Relaxed crystal structures

Ba5Bi3 (P63/mcm), relaxed in r2SCAN+rVV10:
{"group": "P6_3/mcm", "cell": {"a": 10.195, "c": 7.842}, "sites": [["Ba", "4d", "1/3", "2/3", 0], ["Ba", "6g", 0.2544, 0, 0.25], ["Bi", "6g", 0.6092, 0, 0.25]]}

Ba3La2Bi3 (P63/mcm), relaxed in r2SCAN+rVV10:
{"group": "P6_3/mcm", "cell": {"a": 10.079, "c": 7.144}, "sites": [["La", "4d", "1/3", "2/3", 0], ["Ba", "6g", 0.2534, 0, 0.25], ["Bi", "6g", 0.6064, 0, 0.25]]}

Zr5Bi3 (P63/mcm), relaxed in r2SCAN+rVV10:
{"group": "P6_3/mcm", "cell": {"a": 8.656, "c": 5.834}, "sites": [["Zr", "4d", "1/3", "2/3", 0], ["Zr", "6g", 0.2538, 0, 0.25], ["Bi", "6g", 0.6139, 0, 0.25]]}

Sc3Zr2Bi3 (P63/mcm), relaxed in r2SCAN+rVV10:
{"group": "P6_3/mcm", "cell": {"a": 8.661, "c": 5.9}, "sites": [["Zr", "4d", "1/3", "2/3", 0], ["Sc", "6g", 0.2555, 0, 0.25], ["Bi", "6g", 0.619, 0, 0.25]]}

Mg3Zr2Bi3 (P63/mcm), relaxed in r2SCAN+rVV10:
{"group": "P6_3/mcm", "cell": {"a": 8.781, "c": 6.048}, "sites": [["Zr", "4d", "1/3", "2/3", 0], ["Mg", "6g", 0.3144, 0, 0.25], ["Bi", "6g", 0.6527, 0, 0.25]]}

Th2Mg3Bi3 (P63/mcm), relaxed in r2SCAN+rVV10:
{"group": "P6_3/mcm", "cell": {"a": 9.079, "c": 6.557}, "sites": [["Th", "4d", "1/3", "2/3", 0], ["Mg", "6g", 0.3115, 0, 0.25], ["Bi", "6g", 0.6627, 0, 0.25]]}

Ca3Zr2Bi3 (P63/mcm), relaxed in r2SCAN+rVV10:
{"group": "P6_3/mcm", "cell": {"a": 9.092, "c": 6.206}, "sites": [["Zr", "4d", "1/3", "2/3", 0], ["Ca", "6g", 0.2584, 0, 0.25], ["Bi", "6g", 0.6122, 0, 0.25]]}

Th5Bi3 (P63/mcm), relaxed in r2SCAN+rVV10:
{"group": "P6_3/mcm", "cell": {"a": 9.525, "c": 6.467}, "sites": [["Th", "4d", "1/3", "2/3", 0], ["Th", "6g", 0.2553, 0, 0.25], ["Bi", "6g", 0.6138, 0, 0.25]]}

Th10Bi7 (P-31m), relaxed in r2SCAN+rVV10:
{"group": "P-31m", "cell": {"a": 9.65, "c": 6.578}, "sites": [["Th", "2c", "1/3", "2/3", 0], ["Th", "2d", "1/3", "2/3", 0.5], ["Th", "6k", 0.2739, 0, 0.2697], ["Bi", "6k", 0.6195, 0, 0.2426], ["Bi", "1a", 0, 0, 0]]}

Lu3Zr2Bi3 (P63/mcm), relaxed in r2SCAN+rVV10:
{"group": "P6_3/mcm", "cell": {"a": 8.813, "c": 5.97}, "sites": [["Zr", "4d", "1/3", "2/3", 0], ["Lu", "6g", 0.2482, 0, 0.25], ["Bi", "6g", 0.6105, 0, 0.25]]}

Sc5Bi3 (P63/mcm), relaxed in r2SCAN+rVV10:
{"group": "P6_3/mcm", "cell": {"a": 8.609, "c": 5.989}, "sites": [["Sc", "4d", "1/3", "2/3", 0], ["Sc", "6g", 0.243, 0, 0.25], ["Bi", "6g", 0.6134, 0, 0.25]]}

Sc3Nb2Bi3 (P63/mcm), relaxed in r2SCAN+rVV10:
{"group": "P6_3/mcm", "cell": {"a": 8.512, "c": 5.746}, "sites": [["Nb", "4d", "1/3", "2/3", 0], ["Sc", "6g", 0.2638, 0, 0.25], ["Bi", "6g", 0.6207, 0, 0.25]]}
